Relaxed structures from a DFT study of these cases:
- isopropoxodimethylaluminium adsorbed on a full inhibitor layer of acetylacetone (enol) (bound by Hacac + OH* → C5H7O2* + H2O; 3.6 per nm²) on amorphous Al2O3 with 7.2 OH per nm²
- the reaction O-H* + AlMe2(OiPr) → O-AlMe(OiPr)* + CH4 (AlMe2(OiPr) = isopropoxodimethylaluminium) at a full inhibitor layer of acetylacetone (enol) (bound by Hacac + OH* → C5H7O2* + H2O; 3.6 per nm²) on amorphous Al2O3 with 7.2 OH per nm²
- the reaction O-H* + AlMe2(OiPr) → O-AlMe2* + iPrOH (AlMe2(OiPr) = isopropoxodimethylaluminium) at a full inhibitor layer of acetylacetone (enol) (bound by Hacac + OH* → C5H7O2* + H2O; 3.6 per nm²) on amorphous Al2O3 with 7.2 OH per nm²
- the reaction [C5H7O2]* + AlMe2(OiPr) → Me* + [C5H7O2]AlMe(OiPr)* (AlMe2(OiPr) = isopropoxodimethylaluminium) at a full inhibitor layer of acetylacetone (enol) (bound by Hacac + OH* → C5H7O2* + H2O; 3.6 per nm²) on amorphous Al2O3 with 7.2 OH per nm²
- isopropoxodimethylaluminium adsorbed on a full inhibitor layer of acetylacetone (enol) (bound by Hacac + OH* → C5H7O2* + H2O; 3.6 per nm²), less one molecule per cell, on amorphous Al2O3 with 7.2 OH per nm²
- the reaction O-H* + AlMe2(OiPr) → O-AlMe2* + iPrOH (AlMe2(OiPr) = isopropoxodimethylaluminium) at a full inhibitor layer of acetylacetone (enol) (bound by Hacac + OH* → C5H7O2* + H2O; 3.6 per nm²), less one molecule per cell, on amorphous Al2O3 with 7.2 OH per nm²
- the reaction O-H* + AlMe2(OiPr) → O-AlMe(OiPr)* + CH4 (AlMe2(OiPr) = isopropoxodimethylaluminium) at a full inhibitor layer of acetylacetone (enol) (bound by Hacac + OH* → C5H7O2* + H2O; 3.6 per nm²), less one molecule per cell, on amorphous Al2O3 with 7.2 OH per nm²
- the reaction [C5H7O2]* + AlMe2(OiPr) → Me* + [C5H7O2]AlMe(OiPr)* (AlMe2(OiPr) = isopropoxodimethylaluminium) at a full inhibitor layer of acetylacetone (enol) (bound by Hacac + OH* → C5H7O2* + H2O; 3.6 per nm²), less one molecule per cell, on amorphous Al2O3 with 7.2 OH per nm²

They can include metastable forms and reference structures, such as a clean host or a free molecule. Learned potentials proposed many of the starting structures, and made any amorphous part.

A slab (Al37C20H45O65), relaxed in r2SCAN+rVV10 with the first 52 atoms held:
167
Lattice="10.3634 0 0 -0.0736 10.699 0 0 0 30" pbc="T T F"
H 0.559 4.656 6
H 9.607 0.713 6.199
H 5.632 10.403 6.731
O 0.467 5.129 6.829
O 9.748 10.666 6.761
H 9.216 6.821 7.071
O 5.081 10.394 7.52
H 5.85 3.325 7.611
H 1.074 0.032 7.696
O 8.667 6.339 7.703
O 9.895 2.857 7.856
O 7.309 9.059 7.923
O 7.394 1.112 8.008
O 5.21 2.731 8.013
O 2.407 3.369 8.13
Al 9.449 4.684 8.081
Al 1.776 5.05 8.104
O 2.843 6.349 8.106
Al 8.641 10.293 8.097
O 1.708 0.529 8.281
Al 1.059 2.227 8.485
Al 5.694 1.061 8.626
O 7.882 4.029 8.639
O 9.609 8.793 8.656
Al 8.473 2.212 8.85
Al 5.698 9.097 8.78
Al 8.071 7.672 8.858
O 3.776 9.044 9.201
Al 3.864 3.176 9.336
O 0.419 4.942 9.326
O 9.387 0.712 9.424
Al 3.141 7.388 9.432
O 4.031 1.361 9.509
O 6.329 7.542 9.528
Al 2.936 10.63 9.5
O 5.972 10.427 9.972
Al 6.879 4.149 10.114
O 0.801 2.328 10.245
O 5.134 4.168 10.174
Al 10.305 8.272 10.16
O 1.593 7.613 10.329
O 9.011 7.104 10.36
O 7.605 2.534 10.503
O 2.728 4.054 10.619
Al 0.226 0.58 10.739
O 4.096 6.629 10.674
Al 0.954 4.024 10.781
O 1.936 10.629 10.955
O 7.274 5.504 11.122
Al 5.875 6.843 11.183
O 9.971 9.604 11.252
Al 4.009 4.947 11.604
Al 5.906 10.109 11.642
Al 8.885 5.96 11.718
O 10.016 4.568 11.905
Al 8.032 1.82 12.083
Al 1.983 7.259 12.06
O 9.715 1.251 12.244
O 6.417 8.454 12.234
O 2.491 5.652 12.538
O 4.4 10.496 12.49
O 6.856 0.591 12.597
O 5.222 5.992 12.621
O 0.235 7.384 12.585
O 4.57 3.517 12.698
Al 2.555 10.388 12.689
Al 10.09 9.096 12.893
O 2.703 8.532 13.049
O 7.739 3.163 13.173
O 2.343 1.366 13.377
O 8.59 5.914 13.579
O 0.843 10.209 13.574
Al 6.062 3.28 13.733
Al 0.354 1.18 13.778
Al 3.526 2.571 13.779
Al 9.571 4.303 13.752
Al 7.107 8.472 13.934
Al 5.404 0.218 14.01
O 0.342 2.942 14.035
O 8.858 8.524 13.999
Al 2.292 5.338 14.264
Al 5.155 6.122 14.324
Al 9.971 6.971 14.362
O 5.075 1.882 14.469
H 1.195 3.25 14.464
O 0.572 5.481 14.458
O 2.724 3.758 14.744
O 6.034 4.653 14.823
O 6.692 9.986 14.824
O 3.499 6.579 14.869
O 6.522 7.112 14.877
Al 2.83 8.318 14.918
O 3.972 9.904 14.884
O 0.94 8.042 15.077
O 9.467 0.987 15.188
Al 7.562 5.535 15.322
O 8.767 4.156 15.419
H 0.586 8.785 15.581
H 3.898 10.076 15.834
Al 7.954 0.14 15.869
O 7.409 1.893 15.885
Al 9.15 2.581 16.091
O 9.084 6.618 16.08
H 6.686 2.145 16.466
O 0.61 2.716 16.601
H 0.966 5.159 16.733
O 2.84 8.612 16.671
O 8.987 9.665 16.823
H 1.284 6.869 16.909
H 3.144 2.23 16.993
O 6.856 5.457 17.076
C 9.615 6.186 17.199
H 5.379 8.901 17.189
H 2.944 3.932 17.291
C 0.718 6.043 17.33
O 6.814 0.155 17.504
H 5.206 7.174 17.61
C 1.216 2.779 17.715
C 2.7 2.943 17.688
H 0.773 8.825 17.743
H 6.76 8.015 17.783
C 5.68 8.115 17.877
O 8.748 2.595 17.959
C 9.204 9.637 18.087
C 7.465 5.509 18.18
C 8.828 5.805 18.278
Al 3.104 8.723 18.309
H 1.012 5.877 18.363
H 3.909 0.454 18.528
C 0.068 8.942 18.566
C 7.209 0.054 18.705
H 3.129 2.823 18.681
H 2.199 0.265 18.806
C 0.533 2.74 18.935
H 10.174 7.953 18.946
H 5.465 8.383 18.918
C 9.51 2.676 18.984
C 8.365 10.191 19.045
C 3.103 10.531 19.043
H 9.333 5.612 19.215
H 6.185 4.22 19.275
O 2.912 7.342 19.302
C 6.647 5.202 19.396
H 0.518 9.497 19.389
H 5.782 1.427 19.512
H 5.832 5.927 19.453
C 6.295 0.509 19.8
H 1.092 2.798 19.859
H 5.453 10.452 19.963
H 3.657 4.992 20.123
H 8.653 10.12 20.085
H 3.256 10.656 20.118
H 7.772 2.783 20.233
C 8.849 2.709 20.333
H 7.226 5.234 20.316
H 1.974 5.226 20.603
C 3.155 7.025 20.646
H 6.834 0.653 20.734
C 3.005 5.52 20.82
H 9.096 1.798 20.883
H 9.223 3.549 20.921
H 4.192 7.301 20.915
H 1.174 7.516 21.331
H 2.32 8.859 21.445
C 2.208 7.781 21.57
H 3.249 5.21 21.839
H 2.396 7.534 22.618

A slab (Al37C19H41O65), relaxed in r2SCAN+rVV10 with the first 52 atoms held:
162
Lattice="10.3634 0 0 -0.0736 10.699 0 0 0 30" pbc="T T F"
H 0.559 4.656 6
H 9.607 0.713 6.199
H 5.632 10.403 6.731
O 0.467 5.129 6.829
O 9.748 10.666 6.761
H 9.216 6.821 7.071
O 5.081 10.394 7.52
H 5.85 3.325 7.611
H 1.074 0.032 7.696
O 8.667 6.339 7.703
O 9.895 2.857 7.856
O 7.309 9.059 7.923
O 7.394 1.112 8.008
O 5.21 2.731 8.013
O 2.407 3.369 8.13
Al 9.449 4.684 8.081
Al 1.776 5.05 8.104
O 2.843 6.349 8.106
Al 8.641 10.293 8.097
O 1.708 0.529 8.281
Al 1.059 2.227 8.485
Al 5.694 1.061 8.626
O 7.882 4.029 8.639
O 9.609 8.793 8.656
Al 8.473 2.212 8.85
Al 5.698 9.097 8.78
Al 8.071 7.672 8.858
O 3.776 9.044 9.201
Al 3.864 3.176 9.336
O 0.419 4.942 9.326
O 9.387 0.712 9.424
Al 3.141 7.388 9.432
O 4.031 1.361 9.509
O 6.329 7.542 9.528
Al 2.936 10.63 9.5
O 5.972 10.427 9.972
Al 6.879 4.149 10.114
O 0.801 2.328 10.245
O 5.134 4.168 10.174
Al 10.305 8.272 10.16
O 1.593 7.613 10.329
O 9.011 7.104 10.36
O 7.605 2.534 10.503
O 2.728 4.054 10.619
Al 0.226 0.58 10.739
O 4.096 6.629 10.674
Al 0.954 4.024 10.781
O 1.936 10.629 10.955
O 7.274 5.504 11.122
Al 5.875 6.843 11.183
O 9.971 9.604 11.252
Al 4.009 4.947 11.604
Al 5.897 10.11 11.639
Al 8.885 5.953 11.723
O 10.024 4.57 11.918
Al 8.031 1.824 12.085
Al 1.992 7.264 12.068
O 9.715 1.251 12.248
O 6.422 8.455 12.219
O 2.48 5.645 12.531
O 4.393 10.496 12.495
O 6.846 0.602 12.577
O 5.226 5.982 12.612
O 0.252 7.397 12.604
O 4.566 3.515 12.704
Al 2.548 10.379 12.688
Al 10.084 9.102 12.887
O 2.714 8.536 13.065
O 7.738 3.158 13.185
O 2.342 1.349 13.387
O 8.608 5.924 13.586
O 0.826 10.209 13.594
Al 6.062 3.28 13.739
Al 0.344 1.191 13.79
Al 3.53 2.553 13.78
Al 9.579 4.315 13.782
Al 7.118 8.473 13.915
Al 5.417 0.212 14.002
O 8.872 8.532 14.009
O 0.349 2.952 14.055
Al 2.296 5.314 14.256
Al 5.163 6.11 14.316
Al 9.996 6.995 14.385
O 5.081 1.873 14.47
H 1.212 3.249 14.482
O 0.584 5.496 14.498
O 2.716 3.732 14.744
O 6.042 4.653 14.829
O 3.507 6.536 14.838
O 6.519 7.12 14.842
O 6.727 9.996 14.774
Al 2.895 8.273 14.945
O 4.053 9.832 14.913
O 0.987 8.066 15.13
O 9.47 1.026 15.213
Al 7.558 5.571 15.322
O 8.743 4.173 15.445
H 0.633 8.921 15.414
Al 7.946 0.128 15.867
H 4.201 9.894 15.866
O 7.391 1.864 15.95
Al 9.125 2.6 16.138
O 9.062 6.676 16.071
H 6.656 2.096 16.521
O 0.559 2.915 16.688
H 0.935 5.391 16.744
O 3.044 8.38 16.722
O 9.018 9.742 16.845
H 3.091 3.057 17
H 1.231 7.07 17.032
O 6.807 5.596 17.057
C 9.558 6.331 17.233
C 0.657 6.223 17.397
O 6.593 10.629 17.396
H 2.161 0.711 17.45
H 3.891 0.865 17.661
H 2.631 4.593 17.671
C 1.116 3.104 17.814
C 2.557 3.514 17.829
H 0.685 8.803 17.818
O 8.707 2.496 17.994
C 2.992 0.428 18.104
C 9.121 9.62 18.116
C 7.398 5.632 18.168
Al 3.025 9.199 18.165
C 8.753 5.961 18.3
H 0.915 5.983 18.426
C 0.087 9.186 18.645
C 6.885 10.44 18.616
H 3.024 3.277 18.784
C 9.425 2.665 19.042
C 0.414 2.973 19.022
C 8.119 9.928 19.025
H 2.838 0.902 19.076
H 0.58 10.054 19.094
H 6.353 4.149 19.239
H 5.639 5.746 19.335
H 9.235 5.79 19.252
H 5.474 1.052 19.407
C 6.587 5.211 19.352
H -0.006 8.425 19.418
H 3.595 6.512 19.515
C 5.944 0.101 19.659
O 3.13 8.509 19.718
H 5.073 10.051 19.704
H 0.938 3.116 19.958
H 8.318 9.793 20.079
H 7.652 2.498 20.231
H 7.095 5.374 20.3
C 3.38 7.254 20.302
C 8.731 2.495 20.364
H 1.289 6.703 20.418
H 6.396 0.157 20.648
H 5.463 7.716 20.668
H 9.02 1.536 20.802
H 9.025 3.277 21.066
C 2.154 6.791 21.077
C 4.586 7.378 21.223
H 2.331 5.818 21.542
H 4.825 6.424 21.698
H 1.916 7.515 21.86
H 4.37 8.112 22.002

A slab (Al36C15H32O64), relaxed in r2SCAN+rVV10 with the first 52 atoms held:
147
Lattice="10.3634 0 0 -0.0736 10.699 0 0 0 30" pbc="T T F"
H 0.559 4.656 6
H 9.607 0.713 6.199
H 5.632 10.403 6.731
O 0.467 5.129 6.829
O 9.748 10.666 6.761
H 9.216 6.821 7.071
O 5.081 10.394 7.52
H 5.85 3.325 7.611
H 1.074 0.032 7.696
O 8.667 6.339 7.703
O 9.895 2.857 7.856
O 7.309 9.059 7.923
O 7.394 1.112 8.008
O 5.21 2.731 8.013
O 2.407 3.369 8.13
Al 9.449 4.684 8.081
Al 1.776 5.05 8.104
O 2.843 6.349 8.106
Al 8.641 10.293 8.097
O 1.708 0.529 8.281
Al 1.059 2.227 8.485
Al 5.694 1.061 8.626
O 7.882 4.029 8.639
O 9.609 8.793 8.656
Al 8.473 2.212 8.85
Al 5.698 9.097 8.78
Al 8.071 7.672 8.858
O 3.776 9.044 9.201
Al 3.864 3.176 9.336
O 0.419 4.942 9.326
O 9.387 0.712 9.424
Al 3.141 7.388 9.432
O 4.031 1.361 9.509
O 6.329 7.542 9.528
Al 2.936 10.63 9.5
O 5.972 10.427 9.972
Al 6.879 4.149 10.114
O 0.801 2.328 10.245
O 5.134 4.168 10.174
Al 10.305 8.272 10.16
O 1.593 7.613 10.329
O 9.011 7.104 10.36
O 7.605 2.534 10.503
O 2.728 4.054 10.619
Al 0.226 0.58 10.739
O 4.096 6.629 10.674
Al 0.954 4.024 10.781
O 1.936 10.629 10.955
O 7.274 5.504 11.122
Al 5.875 6.843 11.183
O 9.971 9.604 11.252
Al 4.009 4.947 11.604
Al 5.9 10.114 11.639
Al 8.884 5.951 11.721
O 10.024 4.574 11.916
Al 8.027 1.83 12.084
Al 2.003 7.263 12.069
O 9.713 1.264 12.224
O 6.43 8.445 12.193
O 4.392 10.483 12.499
O 6.833 0.624 12.556
O 2.496 5.649 12.552
O 5.228 5.988 12.619
O 0.267 7.399 12.615
O 4.556 3.533 12.721
Al 2.547 10.397 12.686
Al 10.098 9.104 12.894
O 2.716 8.54 13.068
O 7.734 3.164 13.189
O 2.355 1.368 13.38
O 8.616 5.921 13.593
O 0.836 10.226 13.579
Al 6.057 3.291 13.74
Al 0.318 1.195 13.767
Al 3.531 2.567 13.806
Al 9.584 4.312 13.78
Al 7.128 8.45 13.877
Al 5.395 0.213 14.005
O 0.359 2.954 14.033
O 8.883 8.524 14.016
Al 2.306 5.319 14.28
Al 5.17 6.114 14.323
Al 10.014 6.989 14.387
O 5.092 1.881 14.47
H 1.204 3.24 14.488
O 0.59 5.485 14.497
O 6.718 9.973 14.69
O 2.732 3.743 14.799
O 6.047 4.656 14.85
O 6.537 7.116 14.838
O 3.516 6.556 14.871
Al 2.895 8.314 14.932
O 4.018 9.881 14.941
O 9.352 1.02 15.07
O 1.002 8.066 15.139
Al 7.571 5.565 15.33
O 8.739 4.142 15.442
H 0.633 8.816 15.625
Al 7.949 0.053 15.809
H 4.178 9.878 15.9
O 7.364 1.762 16.077
Al 9.055 2.546 16.109
O 9.117 6.636 16.085
O 0.515 2.499 16.607
H 6.664 1.969 16.698
O 3.081 8.497 16.74
O 9.133 9.836 16.83
H 3.033 2.774 16.947
H 0.989 5.166 16.866
H 1.286 6.895 16.976
O 6.821 5.692 17.075
H 2.728 1.059 17.171
C 9.614 6.242 17.236
H 3.312 7.662 17.151
O 6.572 10.306 17.208
C 0.716 6.078 17.411
C 2.581 2.046 17.626
C 1.113 2.311 17.711
H 0.818 8.834 17.931
O 8.685 2.697 17.98
C 9.128 9.482 18.067
C 7.405 5.776 18.188
C 8.791 5.941 18.306
C 6.724 9.79 18.354
H 0.962 5.949 18.464
H 3.062 2.059 18.603
H 4.703 9.179 18.565
C 0.106 9.207 18.668
C 7.978 9.405 18.848
C 0.441 2.332 18.942
C 9.428 2.531 19.004
H 0.503 10.163 19.028
C 5.483 9.638 19.179
H 9.255 5.776 19.269
H 5.75 6.411 19.338
H 6.043 4.681 19.395
C 6.536 5.656 19.402
H 0.04 8.526 19.516
H 5.117 10.633 19.451
H 0.998 2.178 19.856
H 8.06 9.026 19.858
H 5.652 9.063 20.088
C 8.718 2.534 20.325
H 7.09 5.786 20.33
H 8.024 1.69 20.35
H 8.121 3.443 20.413
H 9.404 2.461 21.167

A slab (Al37C20H45O65), relaxed in r2SCAN+rVV10 with the first 52 atoms held:
167
Lattice="10.3634 0 0 -0.0736 10.699 0 0 0 30" pbc="T T F"
H 0.559 4.656 6
H 9.607 0.713 6.199
H 5.632 10.403 6.731
O 0.467 5.129 6.829
O 9.748 10.666 6.761
H 9.216 6.821 7.071
O 5.081 10.394 7.52
H 5.85 3.325 7.611
H 1.074 0.032 7.696
O 8.667 6.339 7.703
O 9.895 2.857 7.856
O 7.309 9.059 7.923
O 7.394 1.112 8.008
O 5.21 2.731 8.013
O 2.407 3.369 8.13
Al 9.449 4.684 8.081
Al 1.776 5.05 8.104
O 2.843 6.349 8.106
Al 8.641 10.293 8.097
O 1.708 0.529 8.281
Al 1.059 2.227 8.485
Al 5.694 1.061 8.626
O 7.882 4.029 8.639
O 9.609 8.793 8.656
Al 8.473 2.212 8.85
Al 5.698 9.097 8.78
Al 8.071 7.672 8.858
O 3.776 9.044 9.201
Al 3.864 3.176 9.336
O 0.419 4.942 9.326
O 9.387 0.712 9.424
Al 3.141 7.388 9.432
O 4.031 1.361 9.509
O 6.329 7.542 9.528
Al 2.936 10.63 9.5
O 5.972 10.427 9.972
Al 6.879 4.149 10.114
O 0.801 2.328 10.245
O 5.134 4.168 10.174
Al 10.305 8.272 10.16
O 1.593 7.613 10.329
O 9.011 7.104 10.36
O 7.605 2.534 10.503
O 2.728 4.054 10.619
Al 0.226 0.58 10.739
O 4.096 6.629 10.674
Al 0.954 4.024 10.781
O 1.936 10.629 10.955
O 7.274 5.504 11.122
Al 5.875 6.843 11.183
O 9.971 9.604 11.252
Al 4.009 4.947 11.604
Al 5.941 10.049 11.621
Al 8.867 5.964 11.735
O 10.045 4.638 11.907
Al 8.049 1.799 12.089
Al 1.984 7.266 12.075
O 6.455 8.425 12.244
O 9.741 1.238 12.272
O 4.409 10.454 12.432
O 6.878 0.529 12.594
O 2.5 5.657 12.556
O 5.234 5.974 12.617
O 4.55 3.521 12.667
O 0.277 7.476 12.674
Al 2.573 10.358 12.694
Al 10.034 9.175 12.893
O 2.786 8.501 13.044
O 7.683 3.144 13.117
O 2.41 1.358 13.356
O 8.668 5.947 13.617
O 0.882 10.199 13.554
Al 6.052 3.32 13.652
Al 0.503 1.26 13.787
Al 3.541 2.593 13.78
O 0.565 3.088 13.792
Al 9.726 4.395 13.798
Al 5.388 0.27 13.869
Al 7.107 8.509 13.987
O 8.867 8.592 14.062
Al 2.352 5.333 14.281
Al 5.227 6.1 14.319
O 5.109 1.896 14.42
Al 10.047 7.08 14.444
H 1.274 3.293 14.455
O 0.658 5.589 14.56
O 2.856 3.79 14.809
O 6.088 4.631 14.814
O 6.39 9.929 14.839
O 3.571 6.571 14.874
O 6.571 7.097 14.867
Al 2.933 8.31 14.893
O 3.673 9.997 14.893
H 0.857 9.143 14.982
O 1.098 8.216 15.222
O 10.055 1.176 15.324
Al 7.644 5.514 15.305
O 8.815 4.083 15.38
H 3.618 10.429 15.754
O 7.555 1.72 15.876
H 6.884 2.378 16.098
Al 9.282 2.498 16.139
O 9.121 6.651 16.102
Al 6.842 0.137 16.334
O 0.609 3.223 16.755
H 1.191 5.699 16.815
H 3.689 7.204 16.755
O 3.444 8.138 16.846
H 3.135 3.093 16.96
O 6.879 5.513 17.038
O 7.875 9.722 17.124
H 5.1 1.813 17.165
C 9.616 6.293 17.269
H 1.095 7.388 17.267
H -0.038 9.33 17.258
H 4.444 0.23 17.493
C 5.375 0.794 17.453
C 0.71 6.4 17.502
C 1.209 3.04 17.85
C 2.671 3.357 17.909
O 8.801 2.377 17.961
H 2.813 4.438 18.022
C 7.459 5.519 18.157
C 8.442 9.423 18.223
C 9.923 9.552 18.245
H 2.378 0.062 18.333
C 8.826 5.808 18.292
H 10.185 10.598 18.447
H 5.72 0.844 18.494
H 0.954 6.124 18.522
Al 3.712 8.572 18.581
O 5.541 8.755 18.623
H 3.158 2.86 18.747
C 9.543 2.339 19.01
C 0.542 2.588 19.01
H 0.019 8.93 19.011
H 9.301 5.633 19.247
C 2.74 10.181 19.152
H 6.346 4.1 19.252
C 6.62 5.156 19.34
H 5.686 5.726 19.314
C 7.766 9.026 19.382
O 3.406 7.179 19.59
C 6.405 8.771 19.568
H 3.467 0.171 19.696
H 1.915 9.928 19.824
H 1.102 2.472 19.927
H 1.977 4.954 20.013
H 8.31 1.033 20.153
H 1.435 7.371 20.174
C 8.83 1.986 20.281
H 7.136 5.319 20.285
H 8.392 8.88 20.253
H 8.064 2.739 20.483
C 2.403 7.009 20.567
C 2.261 5.53 20.891
H 5.382 7.545 20.97
C 5.934 8.485 20.96
H 9.507 1.925 21.131
H 3.219 5.144 21.251
H 5.222 9.26 21.257
H 2.846 8.853 21.633
H 1.509 5.368 21.667
H 6.752 8.462 21.677
C 2.688 7.796 21.845
H 3.574 7.405 22.35
H 1.844 7.709 22.534

A slab (Al37C20H45O65), relaxed in r2SCAN+rVV10 with the first 52 atoms held:
167
Lattice="10.3634 0 0 -0.0736 10.699 0 0 0 30" pbc="T T F"
H 0.559 4.656 6
H 9.607 0.713 6.199
H 5.632 10.403 6.731
O 0.467 5.129 6.829
O 9.748 10.666 6.761
H 9.216 6.821 7.071
O 5.081 10.394 7.52
H 5.85 3.325 7.611
H 1.074 0.032 7.696
O 8.667 6.339 7.703
O 9.895 2.857 7.856
O 7.309 9.059 7.923
O 7.394 1.112 8.008
O 5.21 2.731 8.013
O 2.407 3.369 8.13
Al 9.449 4.684 8.081
Al 1.776 5.05 8.104
O 2.843 6.349 8.106
Al 8.641 10.293 8.097
O 1.708 0.529 8.281
Al 1.059 2.227 8.485
Al 5.694 1.061 8.626
O 7.882 4.029 8.639
O 9.609 8.793 8.656
Al 8.473 2.212 8.85
Al 5.698 9.097 8.78
Al 8.071 7.672 8.858
O 3.776 9.044 9.201
Al 3.864 3.176 9.336
O 0.419 4.942 9.326
O 9.387 0.712 9.424
Al 3.141 7.388 9.432
O 4.031 1.361 9.509
O 6.329 7.542 9.528
Al 2.936 10.63 9.5
O 5.972 10.427 9.972
Al 6.879 4.149 10.114
O 0.801 2.328 10.245
O 5.134 4.168 10.174
Al 10.305 8.272 10.16
O 1.593 7.613 10.329
O 9.011 7.104 10.36
O 7.605 2.534 10.503
O 2.728 4.054 10.619
Al 0.226 0.58 10.739
O 4.096 6.629 10.674
Al 0.954 4.024 10.781
O 1.936 10.629 10.955
O 7.274 5.504 11.122
Al 5.875 6.843 11.183
O 9.971 9.604 11.252
Al 4.009 4.947 11.604
Al 5.939 10.046 11.62
Al 8.868 5.961 11.737
O 10.05 4.638 11.915
Al 8.049 1.798 12.09
Al 1.985 7.266 12.073
O 6.454 8.423 12.244
O 9.744 1.242 12.277
O 4.41 10.458 12.434
O 6.882 0.521 12.595
O 2.498 5.656 12.558
O 5.235 5.972 12.615
O 4.55 3.519 12.665
O 0.278 7.476 12.672
Al 2.572 10.365 12.692
Al 10.04 9.178 12.894
O 2.785 8.507 13.037
O 7.68 3.135 13.124
O 2.412 1.36 13.362
O 8.671 5.947 13.619
O 0.882 10.208 13.555
Al 6.051 3.32 13.653
Al 0.5 1.263 13.797
Al 3.546 2.591 13.784
O 0.573 3.092 13.806
Al 9.741 4.404 13.812
Al 5.398 0.269 13.87
Al 7.11 8.508 13.985
O 8.868 8.597 14.057
Al 2.352 5.333 14.285
Al 5.226 6.1 14.317
O 5.118 1.894 14.417
Al 10.047 7.088 14.441
H 1.276 3.288 14.478
O 0.66 5.597 14.579
O 2.869 3.795 14.812
O 6.087 4.632 14.811
O 6.406 9.931 14.846
O 3.571 6.573 14.866
O 6.568 7.098 14.865
Al 2.932 8.313 14.883
O 3.692 9.986 14.897
H 0.843 9.15 15.021
O 1.098 8.218 15.209
O 10.053 1.189 15.342
Al 7.642 5.512 15.305
O 8.817 4.086 15.385
H 3.679 10.391 15.773
O 7.552 1.714 15.957
O 9.101 6.679 16.088
H 6.881 2.378 16.162
Al 9.287 2.515 16.166
Al 6.813 0.124 16.355
H 3.692 7.185 16.715
O 0.631 3.245 16.753
O 3.441 8.115 16.843
H 3.112 3.443 16.944
O 6.879 5.495 17.033
H 1.195 5.929 16.963
H 4.928 1.719 17.054
H 0.972 7.634 17.246
O 7.798 9.714 17.237
C 9.562 6.443 17.294
C 5.287 0.752 17.419
H 4.412 0.108 17.516
C 0.638 6.652 17.567
H 10.115 10.445 17.581
C 1.211 3.2 17.87
C 2.668 3.548 17.933
O 8.823 2.46 17.995
H 2.792 4.591 18.245
C 7.419 5.617 18.165
C 8.759 5.999 18.326
H 5.632 0.914 18.449
C 8.317 9.654 18.401
H 2.217 10.578 18.447
C 9.779 9.937 18.488
H 0.853 6.485 18.618
Al 3.672 8.431 18.604
H -0.045 8.992 18.586
H 3.18 2.924 18.668
O 5.492 8.721 18.688
C 9.542 2.558 19.056
C 0.528 2.862 19.061
H 6.265 4.245 19.279
C 6.558 5.298 19.341
H 5.635 5.883 19.275
H 9.202 5.926 19.309
C 2.721 10.03 19.25
O 3.464 6.919 19.434
H 10.023 10.528 19.372
C 7.605 9.327 19.562
H 3.492 0.045 19.701
C 6.268 8.932 19.681
H 1.96 5.617 19.919
H 1.071 2.866 19.997
H 1.962 9.808 20.003
H 8.232 1.394 20.27
C 8.807 2.32 20.342
H 7.054 5.488 20.292
C 2.7 6.267 20.415
H 8.086 3.128 20.493
H 8.17 9.374 20.485
H 4.095 4.629 20.605
H 1.22 7.826 20.706
H 5.347 7.696 21.14
C 5.711 8.722 21.058
H 9.478 2.279 21.2
C 3.58 5.343 21.248
H 4.842 9.372 21.194
C 1.927 7.24 21.297
H 4.33 5.91 21.807
H 2.611 7.934 21.795
H 6.439 8.927 21.84
H 2.974 4.784 21.966
H 1.366 6.698 22.063
